Relaxed structures: P21/c Co2Al9(101) on P63/mmc V2AlC(0001)

2 cells of Co2Al9(101) on 19 of V2AlC(0001), with [1-1-1] along [7-810]; the film is strained by +1.0% and +0.0% in the plane and −0.2% along its normal. The learned potential PET-MAD placed the film on the substrate, for up to three pairs of terminations. DFT then relaxed up to 6 Å on each side of the interface, with the rest of the substrate held and the rest of the film rigid, and the same atoms of each slab alone.

The interface (128 Al, 38 C, 20 Co and 76 V atoms), relaxed in r2SCAN+rVV10:
262
Lattice="-1.4399 -12.4696 0 10.0791 -7.4818 0 0 0 38.4" pbc="T T F"
Al 8.641 -18.285 7.418
Al 4.321 -15.791 7.418
Al 7.201 -15.791 7.418
Al 0.001 -13.297 7.418
Al 2.881 -13.297 7.418
Al 5.761 -13.297 7.418
Al 8.641 -13.297 7.418
Al 1.441 -10.803 7.418
Al 4.321 -10.803 7.418
Al 7.201 -10.803 7.418
Al 0.001 -8.309 7.418
Al 2.881 -8.309 7.418
Al 5.761 -8.309 7.418
Al 8.641 -8.309 7.418
Al 1.441 -5.815 7.418
Al 4.321 -5.815 7.418
Al 7.201 -5.815 7.418
Al 0.001 -3.321 7.418
Al 2.881 -3.321 7.418
V 5.76 -16.624 9.623
V 8.64 -16.624 9.623
V 1.441 -14.13 9.623
V 4.32 -14.13 9.623
V 7.2 -14.13 9.623
V 0.001 -11.636 9.623
V 2.881 -11.636 9.623
V 5.76 -11.636 9.623
V 8.64 -11.636 9.623
V 1.441 -9.143 9.623
V 4.32 -9.143 9.623
V 7.2 -9.143 9.623
V 0.001 -6.649 9.623
V 2.881 -6.649 9.623
V 5.76 -6.649 9.623
V 8.64 -6.649 9.623
V 1.441 -4.155 9.623
V 4.32 -4.155 9.623
V 0.001 -1.661 9.623
C 7.199 -17.454 10.746
C 2.88 -14.96 10.746
C 5.76 -14.96 10.746
C 8.639 -14.96 10.746
C -1.44 -12.466 10.746
C 1.44 -12.466 10.746
C 4.32 -12.466 10.746
C 7.199 -12.466 10.746
C 0 -9.972 10.746
C 2.88 -9.972 10.746
C 5.76 -9.972 10.746
C 8.639 -9.972 10.746
C 1.44 -7.478 10.746
C 4.32 -7.478 10.746
C 7.199 -7.478 10.746
C 0 -4.984 10.746
C 2.88 -4.984 10.746
C 5.76 -4.984 10.746
C 1.44 -2.49 10.746
V 8.64 -18.286 11.878
V 4.32 -15.792 11.878
V 7.2 -15.792 11.878
V 0 -13.298 11.878
V 2.88 -13.298 11.878
V 5.76 -13.298 11.878
V 8.64 -13.298 11.878
V 1.44 -10.804 11.878
V 4.32 -10.804 11.878
V 7.2 -10.804 11.878
V 0 -8.31 11.878
V 2.88 -8.31 11.878
V 5.76 -8.31 11.878
V 8.64 -8.31 11.878
V 1.44 -5.817 11.878
V 4.32 -5.816 11.878
V 7.2 -5.816 11.878
V 0 -3.323 11.878
V 2.88 -3.323 11.878
Al 5.76 -16.626 14.027
Al 8.639 -16.626 14.027
Al 1.44 -14.132 14.027
Al 4.32 -14.132 14.027
Al 7.199 -14.132 14.027
Al 0 -11.638 14.027
Al 2.88 -11.638 14.027
Al 5.76 -11.638 14.027
Al 8.639 -11.638 14.027
Al 1.44 -9.144 14.027
Al 4.32 -9.144 14.027
Al 7.199 -9.144 14.027
Al 0 -6.651 14.027
Al 2.88 -6.651 14.027
Al 5.76 -6.651 14.027
Al 8.639 -6.651 14.027
Al 1.44 -4.157 14.027
Al 4.32 -4.157 14.027
Al 0 -1.663 14.027
V -0.007 -13.287 16.134
V 2.882 -13.311 16.127
V 5.81 -13.314 16.139
V -0.017 -3.333 16.146
V 8.645 -18.267 16.198
V 4.329 -15.837 16.189
V 7.235 -15.815 16.193
V 8.628 -13.313 16.179
V 1.435 -10.778 16.202
V 4.33 -10.785 16.151
V 7.186 -10.812 16.172
V 0.006 -8.327 16.229
V 2.869 -8.305 16.213
V 5.736 -8.31 16.204
V 8.601 -8.307 16.156
V 1.443 -5.812 16.189
V 4.318 -5.807 16.232
V 7.184 -5.818 16.204
V 2.898 -3.332 16.169
C 1.423 -12.466 17.242
C 4.359 -12.472 17.191
C 1.428 -2.467 17.239
C 7.222 -17.488 17.336
C 2.903 -14.958 17.286
C 5.809 -14.995 17.266
C 7.204 -12.474 17.32
C 2.886 -9.978 17.338
C 5.779 -9.979 17.314
C 8.611 -9.995 17.271
C 1.418 -7.472 17.336
C 7.14 -7.487 17.32
C 10.059 -7.478 17.27
C -0.009 -4.966 17.282
C 2.889 -4.955 17.349
C 8.625 -14.978 17.351
C 0.015 -9.961 17.391
C 4.29 -7.484 17.36
C 5.754 -4.981 17.381
V 4.415 -14.121 18.284
V 2.922 -11.718 18.334
V -0.047 -1.672 18.313
V 1.429 -14.119 18.36
V -0.008 -11.652 18.415
V 5.746 -11.648 18.397
V 8.633 -11.647 18.444
V 4.345 -9.196 18.422
V 8.586 -6.735 18.399
V -0.035 -6.6 18.404
V 2.818 -6.63 18.422
V 1.427 -4.102 18.403
V 5.808 -16.634 18.465
V 8.641 -16.636 18.51
V 7.179 -14.123 18.49
V 1.483 -9.123 18.525
V 7.232 -9.146 18.451
V 5.696 -6.644 18.488
V 4.343 -4.073 18.538
Co 1.602 -11.927 20.154
Al 3.223 -13.631 20.307
Co 0.896 -5.3 20.287
Al 1.21 -0.914 20.3
Co 5.017 -15.324 20.352
Al 3.211 -8.216 20.51
Al 7.728 -18.288 20.578
Al 7.395 -15.613 20.643
Al 3.936 -10.948 20.587
Al -0.29 -3.115 20.575
Al 8.659 -13.11 20.717
Al 6.989 -10.608 20.717
Al 6.813 -7.73 20.698
Al 3.307 -5.555 20.728
Al 6.149 -5.168 20.715
Al 5.866 -13.152 20.77
Co 9.046 -8.291 20.753
Al 0.403 -7.654 20.768
Al 2.294 -3.224 20.779
Al 1.235 -9.988 21.2
Al 3.216 -15.737 21.849
Co -0.983 -9.369 21.841
Co 4.848 -6.903 21.848
Al 1.588 -13.357 22.058
Al -0.593 -11.732 22.186
Al 5.078 -9.181 22.222
Co 5.309 -11.459 22.569
Al 1.061 -5.408 22.632
Co 0.857 -1.66 22.633
Al 5.686 -15.452 22.739
Al 3.994 -13.38 23.113
Al 2.902 -7.736 23.116
Al 8.498 -15.041 23.215
Al 9.327 -10.867 23.212
Al 8.729 -8.146 23.243
Al 7.397 -17.613 23.269
Al 7.035 -12.861 23.418
Al 3.012 -10.706 23.392
Al 4.03 -5.305 23.484
Al 0.336 -9.798 23.805
Al 6.175 -7.337 23.773
Al 2.563 -3.042 23.767
Al 6.755 -10.127 24.04
Co 3.564 -15.526 24.204
Co 9.296 -13.001 24.238
Al 0.883 -12.585 24.244
Al 5.083 -17.25 24.582
Al 0.756 -7.224 24.615
Al 4.931 -11.812 25.081
Co 2.274 -8.971 25.1
Co 8.062 -6.493 25.091
Al 0.471 -1.854 25.12
Al 5.384 -14.655 25.507
Al -1.077 -11.527 25.463
Al 4.682 -9.033 25.463
Al 1.064 -4.68 25.507
Al 2.805 -13.812 25.789
Al 8.564 -11.318 25.789
Al 7.493 -16.743 25.861
Al 3.173 -6.767 25.861
Al 8.658 -14.302 26.128
Al 2.181 -11.181 26.147
Al 7.941 -8.687 26.147
Al 4.338 -4.326 26.128
Co 0.597 -12.963 26.51
Co 6.356 -10.469 26.51
Al 0.262 -9.142 26.476
Al 6.022 -6.648 26.476
Al 6.545 -12.766 26.941
Al 2.226 -2.79 26.941
Co 6.757 -15.049 27.471
Al 2.782 -8.97 27.518
Al 8.542 -6.476 27.518
Co 2.437 -5.073 27.471
Al 5.198 -16.846 27.798
Al 0.878 -6.87 27.798
Al 4.402 -11.268 27.855
Al 0.082 -1.293 27.855
Al -0.123 -11.315 28.129
Al 5.637 -8.821 28.129
Al 4.536 -14.186 28.178
Al 0.217 -4.21 28.178
Al 1.971 -13.334 28.427
Al 7.73 -10.84 28.427
Al 8.47 -16.428 28.474
Al 4.15 -6.452 28.474
Al 8.256 -13.637 28.791
Al 3.936 -3.661 28.791
Co 0.767 -9.07 28.977
Co 6.527 -6.576 28.977
Al 2.243 -10.77 29.552
Al 8.003 -8.277 29.552
Co 3.752 -12.495 29.865
Co 9.511 -10.001 29.865
Al 6.466 -15.396 29.959
Al 2.147 -5.42 29.959
Al 7.025 -18.068 30.103
Al 2.706 -8.092 30.103
Al 6.105 -12.709 30.181
Al 1.785 -2.733 30.181
Al -0.018 -7.324 30.408
Al 5.741 -4.83 30.408
Al 4.792 -10.365 30.485
Al 0.472 -0.389 30.485
Al -0.38 -10.285 30.663
Al 5.379 -7.791 30.663
Al 3.894 -14.68 30.799
Al -0.426 -4.704 30.799
Al 1.714 -12.994 31.083
Al 7.473 -10.5 31.083

The strained slab of P21/c Co2Al9(101) alone (90 Al and 20 Co atoms), relaxed in r2SCAN+rVV10:
110
Lattice="-1.4399 -12.4696 0 10.0791 -7.4818 0 0 0 25.6" pbc="T T F"
Al 3.458 -13.776 7.108
Co 1.673 -12.237 7.104
Al 0.942 -0.772 7.332
Al 9.63 -10.758 7.651
Co 5.072 -15.278 7.914
Co 0.878 -5.33 7.928
Al 7.525 -18.636 7.987
Al 2.84 -7.971 7.978
Al 7.296 -15.874 8.133
Al 1.042 -10.213 8.216
Al 3.282 -5.414 8.171
Al 3.485 -11.366 8.314
Al 5.966 -13.221 8.505
Co 8.972 -8.64 8.524
Al 6.869 -7.689 8.492
Al 6.317 -5.116 8.546
Al 0.297 -7.641 8.615
Al 1.904 -3.291 8.62
Al 7.241 -10.491 8.884
Al 1.535 -13.321 9.048
Al 8.781 -12.978 8.958
Al 3.118 -15.567 9.134
Co -1.045 -9.519 9.216
Co 4.747 -6.928 9.212
Al 4.884 -9.212 9.477
Al -0.741 -11.811 9.656
Co 5.224 -11.435 10.022
Co 0.955 -1.591 10.144
Al 5.567 -15.399 10.221
Al 1.223 -5.452 10.207
Al 3.767 -13.323 10.517
Al 9.463 -10.805 10.521
Al 7.225 -17.687 10.596
Al 2.927 -7.699 10.65
Al 8.367 -15.194 10.737
Al 4.051 -5.218 10.83
Al 2.972 -10.624 10.911
Al 8.689 -8.166 10.855
Al 6.885 -12.918 11.137
Al 0.371 -9.837 11.125
Al 6.021 -7.343 11.226
Al 2.594 -2.959 11.267
Al 0.932 -12.622 11.546
Al 6.648 -10.102 11.514
Co 3.524 -15.504 11.622
Co 9.253 -12.999 11.564
Al 5.029 -17.243 12.044
Al 0.678 -7.277 12.036
Al 4.822 -11.819 12.546
Co 8.001 -6.482 12.532
Co 2.236 -8.961 12.56
Al 0.479 -1.852 12.557
Al 5.349 -14.66 12.924
Al -1.112 -11.531 12.879
Al 4.647 -9.037 12.879
Al 1.029 -4.684 12.924
Al 2.769 -13.817 13.205
Al 8.529 -11.323 13.205
Al 7.458 -16.748 13.278
Al 3.138 -6.772 13.278
Al 8.623 -14.307 13.545
Al 4.303 -4.331 13.545
Al 2.146 -11.186 13.564
Al 7.906 -8.692 13.564
Co 0.562 -12.968 13.927
Co 6.321 -10.474 13.927
Al 0.227 -9.146 13.892
Al 5.987 -6.652 13.892
Al 6.51 -12.771 14.358
Al 2.191 -2.795 14.358
Co 6.721 -15.053 14.887
Al 2.747 -8.974 14.935
Al 8.506 -6.481 14.935
Co 2.402 -5.078 14.887
Al 5.163 -16.85 15.214
Al 0.843 -6.875 15.214
Al 4.367 -11.273 15.272
Al 0.047 -1.298 15.272
Al -0.158 -11.32 15.545
Al 5.602 -8.826 15.545
Al 4.501 -14.191 15.594
Al 0.181 -4.215 15.594
Al 1.936 -13.339 15.844
Al 7.695 -10.845 15.844
Al 8.434 -16.433 15.891
Al 4.115 -6.457 15.891
Al 8.221 -13.641 16.208
Al 3.901 -3.666 16.208
Co 0.732 -9.075 16.393
Co 6.492 -6.581 16.393
Al 2.208 -10.775 16.969
Al 7.968 -8.281 16.969
Co 3.716 -12.5 17.281
Co 9.476 -10.006 17.281
Al 6.431 -15.401 17.375
Al 2.111 -5.425 17.375
Al 6.99 -18.073 17.52
Al 2.67 -8.097 17.52
Al 6.07 -12.714 17.597
Al 1.75 -2.738 17.597
Al -0.053 -7.329 17.825
Al 5.706 -4.835 17.825
Al 4.757 -10.369 17.902
Al 0.437 -0.394 17.902
Al -0.415 -10.289 18.08
Al 5.344 -7.795 18.08
Al 3.858 -14.685 18.215
Al -0.461 -4.709 18.215
Al 1.678 -12.999 18.499
Al 7.438 -10.505 18.499
